Relaxed crystal structures

CuBe4AlO6 (R-3m), relaxed in r2SCAN+U:
{"group": "R-3m", "cell": {"a": 2.742, "c": 43.183}, "sites": [["Al", "3a", 0, 0, 0], ["Cu", "3b", 0, 0, 0.5], ["O", "6c", 0, 0, 0.3564], ["Be", "6c", 0, 0, 0.3942], ["O", "6c", 0, 0, 0.0731], ["Be", "6c", 0, 0, 0.1112], ["O", "6c", 0, 0, 0.4562]]}

CuBe4CoO6 (R-3m), relaxed in r2SCAN+U:
{"group": "R-3m", "cell": {"a": 2.739, "c": 43.29}, "sites": [["Co", "3a", 0, 0, 0], ["Cu", "3b", 0, 0, 0.5], ["O", "6c", 0, 0, 0.3569], ["Be", "6c", 0, 0, 0.3945], ["O", "6c", 0, 0, 0.0733], ["Be", "6c", 0, 0, 0.1113], ["O", "6c", 0, 0, 0.4563]]}

CuBe4CoO6 (P-3m1), relaxed in r2SCAN+U:
{"group": "P-3m1", "cell": {"a": 2.738, "c": 14.426}, "sites": [["Co", "1a", 0, 0, 0], ["Cu", "1b", 0, 0, 0.5], ["O", "2d", "1/3", "2/3", 0.0704], ["Be", "2d", "1/3", "2/3", 0.1829], ["O", "2d", "2/3", "1/3", 0.2197], ["Be", "2d", "2/3", "1/3", 0.334], ["O", "2c", 0, 0, 0.3688]]}

CuBe4CoO6 (R3m), relaxed in r2SCAN+U:
{"group": "R3m", "cell": {"a": 2.738, "c": 43.308}, "sites": [["Co", "3a", 0, 0, 0], ["O", "3a", 0, 0, 0.3568], ["Be", "3a", 0, 0, 0.3946], ["O", "3a", 0, 0, 0.0732], ["Be", "3a", 0, 0, 0.1112], ["O", "3a", 0, 0, 0.4567], ["Be", "3a", 0, 0, 0.4947], ["O", "3a", 0, 0, 0.1735], ["Be", "3a", 0, 0, 0.2117], ["O", "3a", 0, 0, 0.5565], ["Cu", "3a", 0, 0, 0.6003], ["O", "3a", 0, 0, 0.6432]]}
